Relaxed surfaces of Y3HfIr4 (P4/mmm)

Miller indices refer to the conventional cell with roughly a = 3.3 Å, c = 14.1 Å. A slab's termination, or an adsorbate's site, needn't be the most stable one. Unless it was free, the lattice is the bulk crystal's, which may come from another functional.

A (110) slab (4 Hf, 16 Ir and 12 Y atoms), relaxed in RPBE:
32
Lattice="4.7413 0 0 0 14.2418 0 0 0 22.4119" pbc="T T F"
Y 0 0 7.463
Y 0 3.631 7.476
Y 0 10.611 7.476
Ir 2.371 1.839 7.771
Hf 0 7.121 7.788
Ir 2.371 12.402 7.771
Ir 2.371 5.594 7.882
Ir 2.371 8.648 7.882
Ir 0 1.804 9.891
Ir 0 12.437 9.891
Y 2.371 0 9.985
Y 2.371 3.559 9.989
Ir 0 5.517 10.004
Ir 0 8.724 10.004
Y 2.371 10.683 9.989
Hf 2.371 7.121 10.063
Hf 0 7.121 12.349
Y 0 0 12.427
Y 0 3.559 12.423
Ir 2.371 5.517 12.408
Ir 2.371 8.724 12.408
Y 0 10.683 12.423
Ir 2.371 1.804 12.521
Ir 2.371 12.437 12.521
Ir 0 5.594 14.53
Ir 0 8.648 14.53
Ir 0 1.839 14.64
Hf 2.371 7.121 14.624
Ir 0 12.402 14.64
Y 2.371 0 14.949
Y 2.371 3.631 14.936
Y 2.371 10.611 14.936

A (110) slab with H added as an adsorbate (1 H, 8 Hf, 32 Ir and 24 Y atoms), relaxed in RPBE with the first 32 atoms held:
65
Lattice="9.4825 0 0 0 14.2418 0 0 0 22.4119" pbc="T T F"
Y 0 0 6.213
Y 4.741 0 6.213
Y 0 3.631 6.226
Y 4.741 3.631 6.226
Y 0 10.611 6.226
Y 4.741 10.611 6.226
Ir 2.371 1.839 6.521
Ir 7.112 1.839 6.521
Hf 0 7.121 6.538
Hf 4.741 7.121 6.538
Ir 2.371 12.402 6.521
Ir 7.112 12.402 6.521
Ir 2.371 5.594 6.632
Ir 7.112 5.594 6.632
Ir 2.371 8.648 6.632
Ir 7.112 8.648 6.632
Ir 0 1.804 8.641
Ir 4.741 1.804 8.641
Ir 0 12.437 8.641
Ir 4.741 12.437 8.641
Y 2.371 0 8.735
Y 7.112 0 8.735
Y 2.371 3.559 8.739
Y 7.112 3.559 8.739
Y 2.371 10.683 8.739
Y 7.112 10.683 8.739
Ir 0 5.517 8.754
Ir 4.741 5.517 8.754
Hf 2.371 7.121 8.813
Hf 7.112 7.121 8.813
Ir 0 8.724 8.754
Ir 4.741 8.724 8.754
Hf 0.008 7.125 11.09
Hf 4.75 7.12 11.09
Y 0.014 3.582 11.152
Y 4.751 3.571 11.158
Ir 2.385 5.523 11.154
Ir 7.121 5.514 11.155
Ir 2.382 8.725 11.158
Ir 7.122 8.721 11.158
Y 0.009 10.669 11.161
Y 4.752 10.672 11.162
Y 0.019 14.222 11.156
Y 4.752 14.236 11.162
Ir 2.345 1.806 11.293
Ir 7.143 1.808 11.265
Ir 2.39 12.428 11.26
Ir 7.124 12.436 11.259
Ir 0.021 5.6 13.272
Ir 4.766 5.59 13.28
Ir 0.019 8.646 13.283
Ir 4.758 8.644 13.28
Ir 0.168 1.83 13.405
Ir 4.808 1.843 13.358
Hf 2.387 7.122 13.365
Hf 7.124 7.117 13.366
Ir 0.035 12.389 13.366
Ir 4.778 12.396 13.377
Y 7.144 -0.001 13.667
Y 2.407 3.642 13.691
Y 7.145 3.634 13.658
Y 2.388 10.602 13.675
Y 7.131 10.605 13.674
Y 2.414 14.229 13.705
H 8.566 1.847 14.697

A (110) slab with H added as an adsorbate (1 H, 8 Hf, 32 Ir and 24 Y atoms), relaxed in RPBE with the first 32 atoms held:
65
Lattice="9.4825 0 0 0 14.2418 0 0 0 22.4119" pbc="T T F"
Y 0 0 6.213
Y 4.741 0 6.213
Y 0 3.631 6.226
Y 4.741 3.631 6.226
Y 0 10.611 6.226
Y 4.741 10.611 6.226
Ir 2.371 1.839 6.521
Ir 7.112 1.839 6.521
Hf 0 7.121 6.538
Hf 4.741 7.121 6.538
Ir 2.371 12.402 6.521
Ir 7.112 12.402 6.521
Ir 2.371 5.594 6.632
Ir 7.112 5.594 6.632
Ir 2.371 8.648 6.632
Ir 7.112 8.648 6.632
Ir 0 1.804 8.641
Ir 4.741 1.804 8.641
Ir 0 12.437 8.641
Ir 4.741 12.437 8.641
Y 2.371 0 8.735
Y 7.112 0 8.735
Y 2.371 3.559 8.739
Y 7.112 3.559 8.739
Y 2.371 10.683 8.739
Y 7.112 10.683 8.739
Ir 0 5.517 8.754
Ir 4.741 5.517 8.754
Hf 2.371 7.121 8.813
Hf 7.112 7.121 8.813
Ir 0 8.724 8.754
Ir 4.741 8.724 8.754
Hf 0.018 7.102 11.081
Hf 4.753 7.118 11.089
Y 0.017 10.694 11.148
Y 0.008 0.007 11.164
Y 4.75 0.001 11.163
Y 0.01 3.561 11.16
Y 4.752 3.568 11.161
Ir 2.395 5.52 11.16
Ir 7.119 5.517 11.15
Ir 2.347 8.726 11.182
Ir 7.147 8.715 11.171
Y 4.746 10.673 11.159
Ir 2.383 1.807 11.266
Ir 7.121 1.808 11.267
Ir 2.386 12.443 11.261
Ir 7.118 12.439 11.258
Ir 0.02 5.573 13.257
Ir 4.79 5.596 13.281
Ir 4.784 8.642 13.271
Ir 0.156 8.687 13.284
Ir 0.019 1.84 13.378
Ir 4.756 1.839 13.374
Hf 2.405 7.11 13.387
Hf 7.14 7.102 13.362
Ir 0.02 12.418 13.36
Ir 4.767 12.406 13.376
Y 7.127 10.626 13.65
Y 2.384 0.002 13.688
Y 7.125 0.003 13.69
Y 2.386 3.625 13.673
Y 7.132 3.635 13.68
Y 2.396 10.609 13.685
H 8.482 8.633 14.531

A (110) slab with H added as an adsorbate (1 H, 8 Hf, 32 Ir and 24 Y atoms), relaxed in RPBE with the first 32 atoms held:
65
Lattice="9.4825 0 0 0 14.2418 0 0 0 22.4119" pbc="T T F"
Y 0 0 6.213
Y 4.741 0 6.213
Y 0 3.631 6.226
Y 4.741 3.631 6.226
Y 0 10.611 6.226
Y 4.741 10.611 6.226
Ir 2.371 1.839 6.521
Ir 7.112 1.839 6.521
Hf 0 7.121 6.538
Hf 4.741 7.121 6.538
Ir 2.371 12.402 6.521
Ir 7.112 12.402 6.521
Ir 2.371 5.594 6.632
Ir 7.112 5.594 6.632
Ir 2.371 8.648 6.632
Ir 7.112 8.648 6.632
Ir 0 1.804 8.641
Ir 4.741 1.804 8.641
Ir 0 12.437 8.641
Ir 4.741 12.437 8.641
Y 2.371 0 8.735
Y 7.112 0 8.735
Y 2.371 3.559 8.739
Y 7.112 3.559 8.739
Y 2.371 10.683 8.739
Y 7.112 10.683 8.739
Ir 0 5.517 8.754
Ir 4.741 5.517 8.754
Hf 2.371 7.121 8.813
Hf 7.112 7.121 8.813
Ir 0 8.724 8.754
Ir 4.741 8.724 8.754
Y 0 3.61 11.135
Hf 0 7.133 11.092
Hf 4.741 7.115 11.093
Y 0 14.187 11.137
Y 4.741 0.003 11.171
Y 4.741 3.566 11.169
Ir 2.374 5.518 11.156
Ir 7.109 5.518 11.156
Ir 2.374 8.722 11.161
Ir 7.108 8.722 11.161
Y 0 10.658 11.164
Y 4.741 10.677 11.164
Ir 2.301 1.803 11.274
Ir 7.182 1.803 11.274
Ir 2.375 12.43 11.262
Ir 7.107 12.43 11.262
Ir 0 5.608 13.275
Ir 4.741 5.585 13.286
Ir 0 8.647 13.291
Ir 4.741 8.642 13.283
Ir 4.741 1.844 13.357
Hf 2.376 7.118 13.369
Hf 7.107 7.118 13.369
Ir 0 12.373 13.371
Ir 4.741 12.416 13.379
Ir 0 1.842 13.472
Y 2.34 0.006 13.687
Y 7.142 0.006 13.687
Y 2.339 3.626 13.681
Y 7.143 3.626 13.681
Y 2.38 10.607 13.678
Y 7.103 10.607 13.678
H 0 1.928 15.099

A (110) slab with S added as an adsorbate (8 Hf, 32 Ir, 1 S and 24 Y atoms), relaxed in RPBE with the first 32 atoms held:
65
Lattice="9.4825 0 0 0 14.2418 0 0 0 22.4119" pbc="T T F"
Y 0 0 6.213
Y 4.741 0 6.213
Y 0 3.631 6.226
Y 4.741 3.631 6.226
Y 0 10.611 6.226
Y 4.741 10.611 6.226
Ir 2.371 1.839 6.521
Ir 7.112 1.839 6.521
Hf 0 7.121 6.538
Hf 4.741 7.121 6.538
Ir 2.371 12.402 6.521
Ir 7.112 12.402 6.521
Ir 2.371 5.594 6.632
Ir 7.112 5.594 6.632
Ir 2.371 8.648 6.632
Ir 7.112 8.648 6.632
Ir 0 1.804 8.641
Ir 4.741 1.804 8.641
Ir 0 12.437 8.641
Ir 4.741 12.437 8.641
Y 2.371 0 8.735
Y 7.112 0 8.735
Y 2.371 3.559 8.739
Y 7.112 3.559 8.739
Y 2.371 10.683 8.739
Y 7.112 10.683 8.739
Ir 0 5.517 8.754
Ir 4.741 5.517 8.754
Hf 2.371 7.121 8.813
Hf 7.112 7.121 8.813
Ir 0 8.724 8.754
Ir 4.741 8.724 8.754
Ir 7.114 5.506 11.129
Hf 4.762 7.098 11.076
Hf 9.479 7.117 11.108
Ir 2.373 8.736 11.141
Y 0.006 0.007 11.153
Y 4.746 0.006 11.156
Y 0.004 3.565 11.152
Y 4.751 3.566 11.156
Ir 2.388 5.515 11.151
Ir 7.135 8.686 11.2
Y 0.005 10.674 11.177
Y 4.759 10.683 11.16
Ir 7.114 12.453 11.244
Ir 2.378 1.809 11.255
Ir 7.119 1.812 11.269
Ir 2.382 12.439 11.258
Ir 9.475 5.54 13.225
Ir 4.683 8.633 13.217
Ir 4.804 5.57 13.28
Ir 0.301 8.675 13.307
Ir 0 12.452 13.333
Ir 0.025 1.843 13.372
Ir 4.738 1.838 13.367
Hf 2.423 7.092 13.37
Ir 4.753 12.446 13.373
Hf 7.103 7.124 13.458
Y 2.38 0.019 13.685
Y 7.124 0.019 13.684
Y 2.385 3.613 13.666
Y 7.127 3.641 13.673
Y 2.416 10.625 13.683
Y 7.11 10.645 13.732
S 8.255 8.6 15.15

A (110) slab with S added as an adsorbate (8 Hf, 32 Ir, 1 S and 24 Y atoms), relaxed in RPBE with the first 32 atoms held:
65
Lattice="9.4825 0 0 0 14.2418 0 0 0 22.4119" pbc="T T F"
Y 0 0 6.213
Y 4.741 0 6.213
Y 0 3.631 6.226
Y 4.741 3.631 6.226
Y 0 10.611 6.226
Y 4.741 10.611 6.226
Ir 2.371 1.839 6.521
Ir 7.112 1.839 6.521
Hf 0 7.121 6.538
Hf 4.741 7.121 6.538
Ir 2.371 12.402 6.521
Ir 7.112 12.402 6.521
Ir 2.371 5.594 6.632
Ir 7.112 5.594 6.632
Ir 2.371 8.648 6.632
Ir 7.112 8.648 6.632
Ir 0 1.804 8.641
Ir 4.741 1.804 8.641
Ir 0 12.437 8.641
Ir 4.741 12.437 8.641
Y 2.371 0 8.735
Y 7.112 0 8.735
Y 2.371 3.559 8.739
Y 7.112 3.559 8.739
Y 2.371 10.683 8.739
Y 7.112 10.683 8.739
Ir 0 5.517 8.754
Ir 4.741 5.517 8.754
Hf 2.371 7.121 8.813
Hf 7.112 7.121 8.813
Ir 0 8.724 8.754
Ir 4.741 8.724 8.754
Y 0 0.033 11.128
Y 4.741 0.026 11.121
Y 0 3.574 11.143
Ir 2.374 5.51 11.142
Ir 7.109 5.51 11.142
Hf 0 7.101 11.073
Hf 4.741 7.11 11.088
Y 0 10.674 11.113
Ir 2.367 1.825 11.242
Ir 7.115 1.825 11.242
Y 4.741 3.562 11.156
Ir 2.376 8.718 11.185
Ir 7.106 8.718 11.185
Y 4.741 10.693 11.307
Ir 2.375 12.44 11.284
Ir 7.107 12.44 11.284
Ir 0 5.54 13.267
Ir 4.741 5.548 13.289
Ir 0 8.597 13.263
Ir 0 12.503 13.318
Ir 4.741 1.786 13.37
Ir 0 1.884 13.363
Hf 2.349 7.074 13.367
Hf 7.133 7.074 13.367
Ir 4.741 8.44 13.437
Ir 4.741 12.652 13.501
Y 2.342 0.055 13.691
Y 7.141 0.055 13.691
Y 2.376 3.635 13.675
Y 7.107 3.635 13.675
Y 2.132 10.615 13.715
Y 7.351 10.615 13.715
S 4.741 10.544 14.552

A (110) slab with S added as an adsorbate (8 Hf, 32 Ir, 1 S and 24 Y atoms), relaxed in RPBE with the first 32 atoms held:
65
Lattice="9.4825 0 0 0 14.2418 0 0 0 22.4119" pbc="T T F"
Y 0 0 6.213
Y 4.741 0 6.213
Y 0 3.631 6.226
Y 4.741 3.631 6.226
Y 0 10.611 6.226
Y 4.741 10.611 6.226
Ir 2.371 1.839 6.521
Ir 7.112 1.839 6.521
Hf 0 7.121 6.538
Hf 4.741 7.121 6.538
Ir 2.371 12.402 6.521
Ir 7.112 12.402 6.521
Ir 2.371 5.594 6.632
Ir 7.112 5.594 6.632
Ir 2.371 8.648 6.632
Ir 7.112 8.648 6.632
Ir 0 1.804 8.641
Ir 4.741 1.804 8.641
Ir 0 12.437 8.641
Ir 4.741 12.437 8.641
Y 2.371 0 8.735
Y 7.112 0 8.735
Y 2.371 3.559 8.739
Y 7.112 3.559 8.739
Y 2.371 10.683 8.739
Y 7.112 10.683 8.739
Ir 0 5.517 8.754
Ir 4.741 5.517 8.754
Hf 2.371 7.121 8.813
Hf 7.112 7.121 8.813
Ir 0 8.724 8.754
Ir 4.741 8.724 8.754
Y 0.02 3.585 11.148
Ir 2.369 5.53 11.142
Hf 0.003 7.127 11.087
Hf 4.743 7.124 11.087
Y 0.019 14.22 11.149
Ir 7.116 1.801 11.244
Y 4.742 3.57 11.193
Ir 7.119 5.526 11.156
Ir 2.376 8.726 11.159
Ir 7.115 8.727 11.152
Y 0.006 10.666 11.155
Y 4.746 10.668 11.152
Ir 2.375 12.422 11.247
Y 4.75 14.234 11.186
Ir 2.392 1.806 11.291
Ir 7.126 12.422 11.257
Ir 9.455 1.829 13.288
Ir 0.001 5.618 13.28
Ir 4.741 5.627 13.264
Ir 0.002 8.655 13.28
Ir 4.754 8.655 13.282
Ir 4.762 12.362 13.344
Ir 5.049 1.826 13.415
Hf 2.373 7.121 13.36
Hf 7.119 7.132 13.361
Ir 0.019 12.357 13.369
Y 7.172 3.656 13.697
Y 2.384 10.591 13.67
Y 7.119 10.583 13.677
Y 7.174 14.207 13.705
Y 2.356 0.002 13.765
Y 2.345 3.634 13.772
S 3.628 1.841 15.304

A (110) slab with CH3 added as an adsorbate (1 C, 3 H, 8 Hf, 32 Ir and 24 Y atoms), relaxed in RPBE with the first 32 atoms held:
68
Lattice="9.4825 0 0 0 14.2418 0 0 0 22.4119" pbc="T T F"
Y 0 0 6.213
Y 4.741 0 6.213
Y 0 3.631 6.226
Y 4.741 3.631 6.226
Y 0 10.611 6.226
Y 4.741 10.611 6.226
Ir 2.371 1.839 6.521
Ir 7.112 1.839 6.521
Hf 0 7.121 6.538
Hf 4.741 7.121 6.538
Ir 2.371 12.402 6.521
Ir 7.112 12.402 6.521
Ir 2.371 5.594 6.632
Ir 7.112 5.594 6.632
Ir 2.371 8.648 6.632
Ir 7.112 8.648 6.632
Ir 0 1.804 8.641
Ir 4.741 1.804 8.641
Ir 0 12.437 8.641
Ir 4.741 12.437 8.641
Y 2.371 0 8.735
Y 7.112 0 8.735
Y 2.371 3.559 8.739
Y 7.112 3.559 8.739
Y 2.371 10.683 8.739
Y 7.112 10.683 8.739
Ir 0 5.517 8.754
Ir 4.741 5.517 8.754
Hf 2.371 7.121 8.813
Hf 7.112 7.121 8.813
Ir 0 8.724 8.754
Ir 4.741 8.724 8.754
Y 4.732 0.012 11.148
Hf 4.733 7.12 11.089
Hf 9.475 7.117 11.09
Y 4.73 10.668 11.144
Y 9.465 0.012 11.174
Y 4.731 3.572 11.161
Y 9.474 3.571 11.161
Ir 2.359 5.519 11.158
Ir 7.103 5.515 11.157
Ir 2.363 8.728 11.151
Ir 7.099 8.716 11.154
Y 9.471 10.668 11.171
Ir 2.36 1.804 11.251
Ir 7.096 1.818 11.258
Ir 2.339 12.435 11.277
Ir 7.145 12.441 11.288
Ir 4.726 5.597 13.28
Ir 9.46 5.595 13.283
Ir 9.466 8.64 13.272
Ir 4.713 8.654 13.275
Ir 4.697 12.404 13.326
Ir 4.7 1.845 13.372
Ir 9.453 1.854 13.372
Hf 2.358 7.125 13.364
Hf 7.095 7.116 13.364
Ir 9.298 12.398 13.478
Y 2.352 0.01 13.658
Y 7.059 0.017 13.689
Y 2.352 3.637 13.673
Y 7.095 3.642 13.675
Y 2.356 10.604 13.662
Y 7.056 10.596 13.673
C 0.941 12.323 15.328
H 2.072 12.417 15.398
H 0.731 11.381 15.872
H 0.581 13.12 16.001

A (110) slab with CH3 added as an adsorbate (1 C, 3 H, 8 Hf, 32 Ir and 24 Y atoms), relaxed in RPBE with the first 32 atoms held:
68
Lattice="9.4825 0 0 0 14.2418 0 0 0 22.4119" pbc="T T F"
Y 0 0 6.213
Y 4.741 0 6.213
Y 0 3.631 6.226
Y 4.741 3.631 6.226
Y 0 10.611 6.226
Y 4.741 10.611 6.226
Ir 2.371 1.839 6.521
Ir 7.112 1.839 6.521
Hf 0 7.121 6.538
Hf 4.741 7.121 6.538
Ir 2.371 12.402 6.521
Ir 7.112 12.402 6.521
Ir 2.371 5.594 6.632
Ir 7.112 5.594 6.632
Ir 2.371 8.648 6.632
Ir 7.112 8.648 6.632
Ir 0 1.804 8.641
Ir 4.741 1.804 8.641
Ir 0 12.437 8.641
Ir 4.741 12.437 8.641
Y 2.371 0 8.735
Y 7.112 0 8.735
Y 2.371 3.559 8.739
Y 7.112 3.559 8.739
Y 2.371 10.683 8.739
Y 7.112 10.683 8.739
Ir 0 5.517 8.754
Ir 4.741 5.517 8.754
Hf 2.371 7.121 8.813
Hf 7.112 7.121 8.813
Ir 0 8.724 8.754
Ir 4.741 8.724 8.754
Y 4.747 3.565 11.148
Hf 0.012 7.131 11.095
Hf 4.752 7.128 11.081
Ir 7.117 8.726 11.143
Y 0.014 3.557 11.16
Ir 2.335 5.512 11.175
Ir 7.149 5.529 11.183
Ir 2.391 8.725 11.155
Y 0.009 10.682 11.157
Y 4.751 10.676 11.159
Y 0.008 14.239 11.163
Y 4.75 14.238 11.16
Ir 2.387 1.798 11.257
Ir 7.117 1.802 11.251
Ir 2.381 12.436 11.261
Ir 7.123 12.435 11.265
Ir 4.766 5.603 13.248
Ir 0.179 5.553 13.347
Ir 4.796 8.646 13.275
Ir 0.013 8.677 13.251
Ir 0.021 1.823 13.36
Ir 4.776 1.832 13.37
Hf 2.403 7.134 13.374
Hf 7.138 7.145 13.362
Ir 0.022 12.403 13.378
Ir 4.753 12.404 13.372
Y 7.119 3.603 13.643
Y 2.417 3.626 13.669
Y 2.387 10.621 13.669
Y 7.13 10.607 13.676
Y 2.386 14.237 13.686
Y 7.128 14.238 13.687
C 8.521 5.567 15.204
H 7.442 5.889 15.329
H 8.531 4.559 15.674
H 9.069 6.209 15.907

A (110) slab with O added as an adsorbate (8 Hf, 32 Ir, 1 O and 24 Y atoms), relaxed in RPBE with the first 32 atoms held:
65
Lattice="9.4825 0 0 0 14.2418 0 0 0 22.4119" pbc="T T F"
Y 0 0 6.213
Y 4.741 0 6.213
Y 0 3.631 6.226
Y 4.741 3.631 6.226
Y 0 10.611 6.226
Y 4.741 10.611 6.226
Ir 2.371 1.839 6.521
Ir 7.112 1.839 6.521
Hf 0 7.121 6.538
Hf 4.741 7.121 6.538
Ir 2.371 12.402 6.521
Ir 7.112 12.402 6.521
Ir 2.371 5.594 6.632
Ir 7.112 5.594 6.632
Ir 2.371 8.648 6.632
Ir 7.112 8.648 6.632
Ir 0 1.804 8.641
Ir 4.741 1.804 8.641
Ir 0 12.437 8.641
Ir 4.741 12.437 8.641
Y 2.371 0 8.735
Y 7.112 0 8.735
Y 2.371 3.559 8.739
Y 7.112 3.559 8.739
Y 2.371 10.683 8.739
Y 7.112 10.683 8.739
Ir 0 5.517 8.754
Ir 4.741 5.517 8.754
Hf 2.371 7.121 8.813
Hf 7.112 7.121 8.813
Ir 0 8.724 8.754
Ir 4.741 8.724 8.754
Ir 7.111 5.502 11.144
Ir 2.378 5.564 11.141
Hf 0.019 7.143 11.09
Hf 4.737 7.128 11.094
Ir 2.37 8.737 11.131
Y 0.025 3.56 11.172
Y 4.746 3.557 11.159
Ir 7.125 8.732 11.15
Y 0.009 10.67 11.161
Y 4.744 10.674 11.157
Y 0.007 14.237 11.161
Y 4.746 14.233 11.158
Ir 2.376 1.787 11.254
Ir 7.124 1.796 11.253
Ir 2.377 12.428 11.273
Ir 7.121 12.432 11.258
Ir 4.99 5.548 13.249
Ir 9.387 5.616 13.237
Ir 4.721 8.685 13.236
Ir 4.744 1.809 13.344
Ir 0.047 8.649 13.295
Ir 0.006 1.808 13.381
Hf 7.131 7.143 13.369
Ir 0.003 12.399 13.371
Ir 4.762 12.401 13.369
Hf 2.409 7.047 13.471
Y 7.145 3.618 13.671
Y 2.383 10.574 13.67
Y 7.129 10.624 13.666
Y 2.384 14.236 13.686
Y 7.124 14.229 13.686
Y 2.419 3.668 13.753
O 3.262 5.55 14.538

A (110) slab with O added as an adsorbate (8 Hf, 32 Ir, 1 O and 24 Y atoms), relaxed in RPBE with the first 32 atoms held:
65
Lattice="9.4825 0 0 0 14.2418 0 0 0 22.4119" pbc="T T F"
Y 0 0 6.213
Y 4.741 0 6.213
Y 0 3.631 6.226
Y 4.741 3.631 6.226
Y 0 10.611 6.226
Y 4.741 10.611 6.226
Ir 2.371 1.839 6.521
Ir 7.112 1.839 6.521
Hf 0 7.121 6.538
Hf 4.741 7.121 6.538
Ir 2.371 12.402 6.521
Ir 7.112 12.402 6.521
Ir 2.371 5.594 6.632
Ir 7.112 5.594 6.632
Ir 2.371 8.648 6.632
Ir 7.112 8.648 6.632
Ir 0 1.804 8.641
Ir 4.741 1.804 8.641
Ir 0 12.437 8.641
Ir 4.741 12.437 8.641
Y 2.371 0 8.735
Y 7.112 0 8.735
Y 2.371 3.559 8.739
Y 7.112 3.559 8.739
Y 2.371 10.683 8.739
Y 7.112 10.683 8.739
Ir 0 5.517 8.754
Ir 4.741 5.517 8.754
Hf 2.371 7.121 8.813
Hf 7.112 7.121 8.813
Ir 0 8.724 8.754
Ir 4.741 8.724 8.754
Ir 7.113 5.533 11.145
Hf 0.002 7.123 11.09
Hf 4.746 7.123 11.092
Ir 7.122 1.804 11.214
Y 0 3.571 11.18
Y 4.768 3.584 11.164
Ir 2.377 5.527 11.151
Ir 2.376 8.726 11.155
Ir 7.117 8.722 11.164
Y 0.003 10.669 11.156
Y 4.75 10.668 11.159
Y 0.01 14.234 11.172
Y 4.765 14.224 11.163
Ir 2.378 1.804 11.25
Ir 2.384 12.417 11.251
Ir 7.118 12.425 11.255
Ir 4.685 1.837 13.316
Ir 0.001 5.618 13.277
Ir 4.727 5.622 13.294
Ir 4.751 8.65 13.287
Ir 0.007 8.651 13.282
Ir 0.268 1.823 13.359
Hf 2.376 7.128 13.363
Hf 7.117 7.105 13.365
Ir 0.019 12.376 13.354
Ir 4.745 12.365 13.378
Y 2.41 3.652 13.682
Y 2.379 10.591 13.676
Y 7.126 10.607 13.669
Y 2.417 14.21 13.69
Y 7.148 0.083 13.785
Y 7.147 3.552 13.798
O 8.105 1.832 14.665

A (110) slab with CO added as an adsorbate (1 C, 8 Hf, 32 Ir, 1 O and 24 Y atoms), relaxed in RPBE with the first 32 atoms held:
66
Lattice="9.4825 0 0 0 14.2418 0 0 0 22.4119" pbc="T T F"
Y 0 0 6.213
Y 4.741 0 6.213
Y 0 3.631 6.226
Y 4.741 3.631 6.226
Y 0 10.611 6.226
Y 4.741 10.611 6.226
Ir 2.371 1.839 6.521
Ir 7.112 1.839 6.521
Hf 0 7.121 6.538
Hf 4.741 7.121 6.538
Ir 2.371 12.402 6.521
Ir 7.112 12.402 6.521
Ir 2.371 5.594 6.632
Ir 7.112 5.594 6.632
Ir 2.371 8.648 6.632
Ir 7.112 8.648 6.632
Ir 0 1.804 8.641
Ir 4.741 1.804 8.641
Ir 0 12.437 8.641
Ir 4.741 12.437 8.641
Y 2.371 0 8.735
Y 7.112 0 8.735
Y 2.371 3.559 8.739
Y 7.112 3.559 8.739
Y 2.371 10.683 8.739
Y 7.112 10.683 8.739
Ir 0 5.517 8.754
Ir 4.741 5.517 8.754
Hf 2.371 7.121 8.813
Hf 7.112 7.121 8.813
Ir 0 8.724 8.754
Ir 4.741 8.724 8.754
Y 0 3.616 11.13
Hf 0 7.132 11.09
Hf 4.741 7.121 11.086
Y 0 14.185 11.135
Y 4.741 3.568 11.153
Ir 2.38 5.519 11.153
Ir 7.103 5.519 11.153
Ir 2.37 8.723 11.158
Ir 7.112 8.723 11.158
Y 0 10.66 11.164
Y 4.741 10.669 11.161
Y 4.741 14.233 11.158
Ir 2.275 1.806 11.344
Ir 7.208 1.806 11.344
Ir 2.381 12.427 11.255
Ir 7.101 12.427 11.255
Ir 4.741 1.838 13.335
Ir 0 5.598 13.262
Ir 4.741 5.584 13.272
Ir 0 8.649 13.283
Ir 4.741 8.642 13.278
Hf 2.372 7.124 13.366
Hf 7.111 7.124 13.366
Ir 0 12.386 13.359
Ir 4.741 12.385 13.378
Ir 0 1.822 13.578
Y 2.392 3.662 13.677
Y 7.091 3.662 13.677
Y 2.367 10.595 13.68
Y 7.116 10.595 13.68
Y 2.397 14.202 13.687
Y 7.085 14.202 13.687
C 0 1.851 15.418
O 0 1.879 16.603

A (106) slab (6 Hf, 24 Ir and 18 Y atoms), relaxed in r2SCAN:
48
Lattice="3.297 0 0 0 24.3569 0 0 0 26.9119" pbc="T T F"
Y 0 6.923 7.646
Ir 1.648 9.07 8.276
Y 0 11.456 8.498
Ir 1.648 21.275 8.708
Hf 0 23.351 8.99
Ir 1.648 13.735 9.255
Ir 1.648 1.102 9.43
Y 0 3.562 9.496
Y 0 16.068 9.495
Ir 1.648 6 9.806
Y 0 8.505 10.512
Ir 1.648 18.275 10.463
Hf 0 20.495 10.641
Ir 1.648 10.9 10.878
Ir 1.648 22.773 11.175
Y 0 13.247 11.472
Y 0 0.916 11.717
Ir 1.648 3.313 11.975
Ir 1.648 15.641 12.105
Y 0 5.63 12.369
Hf 0 17.82 12.548
Ir 1.648 8.04 12.847
Ir 1.648 20.062 12.932
Y 0 10.454 13.309
Y 0 22.451 13.602
Ir 1.648 12.844 13.98
Ir 1.648 0.509 14.064
Hf 0 15.085 14.364
Y 0 2.919 14.543
Ir 1.648 17.264 14.807
Ir 1.648 5.235 14.937
Y 0 7.633 15.195
Y 0 19.658 15.44
Ir 1.648 10.132 15.737
Ir 1.648 22.005 16.034
Hf 0 12.41 16.271
Y 0 0.043 16.4
Ir 1.648 14.63 16.449
Ir 1.648 2.549 17.106
Y 0 4.986 17.416
Y 0 16.837 17.417
Ir 1.648 7.446 17.482
Ir 1.648 19.17 17.657
Hf 0 9.554 17.922
Ir 1.648 11.63 18.204
Y 0 21.449 18.414
Ir 1.648 23.836 18.636
Y 0 1.625 19.265

A (212) slab (8 Hf, 32 Ir and 24 Y atoms), relaxed in r2SCAN:
64
Lattice="7.3723 0 0 1.4745 14.5132 0 0 0 26.8672" pbc="T T F"
Y 1.788 4.435 7.68
Y 1.708 0.606 8.232
Ir 8.548 13.261 8.316
Ir 3.91 6.171 8.41
Hf 5.972 7.737 8.631
Ir 3.502 2.702 8.87
Y 3.11 11.369 8.918
Y 5.875 4.329 8.975
Ir 8.193 9.351 9.086
Y 5.797 0.862 9.514
Ir 0.673 6.302 9.574
Ir 4.958 13.521 9.563
Hf 2.911 8.05 9.86
Ir 0.72 2.843 9.994
Y 7.24 11.774 10.209
Ir 5.08 9.654 10.318
Y 2.985 4.721 10.723
Ir 2.216 13.79 10.787
Ir 5.227 6.709 11.014
Y 2.937 1.231 11.27
Hf 7.397 8.426 11.352
Ir 5.176 3.104 11.609
Ir 2.225 10.161 11.655
Y 4.411 12.178 11.936
Y 7.35 4.935 12.021
Ir 6.626 14.121 12.209
Ir 2.236 7.074 12.391
Y 7.325 1.481 12.591
Hf 4.41 8.719 12.732
Ir 6.633 10.445 13.052
Ir 2.235 3.403 13.171
Y 1.4 12.516 13.216
Y 4.498 5.293 13.652
Ir 3.663 14.405 13.696
Ir 6.637 7.363 13.815
Hf 1.488 9.09 14.135
Y 4.471 1.814 14.276
Ir 3.661 10.734 14.477
Ir 6.644 3.687 14.658
Y 5.92 12.874 14.846
Y 1.486 5.63 14.932
Ir 3.673 7.648 15.212
Ir 6.62 0.192 15.258
Hf 5.873 9.383 15.515
Y 1.486 2.065 15.597
Ir 8.043 11.1 15.853
Ir 3.682 4.019 16.081
Y 2.912 13.088 16.144
Ir 8.19 8.155 16.549
Y 6.03 6.035 16.658
Ir 3.703 0.453 16.873
Hf 2.986 9.758 17.007
Ir 0.94 4.288 17.304
Ir 5.225 11.506 17.294
Y 5.998 2.433 17.353
Ir 5.077 8.458 17.782
Y 2.788 6.439 17.949
Y 7.395 13.48 17.892
Ir 0.921 0.594 17.997
Hf 7.298 10.072 18.236
Ir 1.988 11.638 18.457
Y 2.715 2.689 18.636
Ir 4.722 4.548 18.551
Y 4.11 13.374 19.187
